Relaxed surfaces of BiWSe2 (P-6m2)

Miller indices refer to the conventional cell with roughly a = 3.3 Å, c = 9.9 Å. A slab's termination, or an adsorbate's site, needn't be the most stable one. Unless it was free, the lattice is the bulk crystal's, which may come from another functional.

A (0001) slab (1 Bi, 2 Se and 1 W atoms), relaxed in r2SCAN+rVV10 with the first atom held:
4
Lattice="3.2897 0 0 -1.6448 2.8489 0 0 0 21.8313" pbc="T T F"
Se 0 0 10.714
Se 0 0 7.374
W 0 1.899 9.042
Bi 0 0 14.478
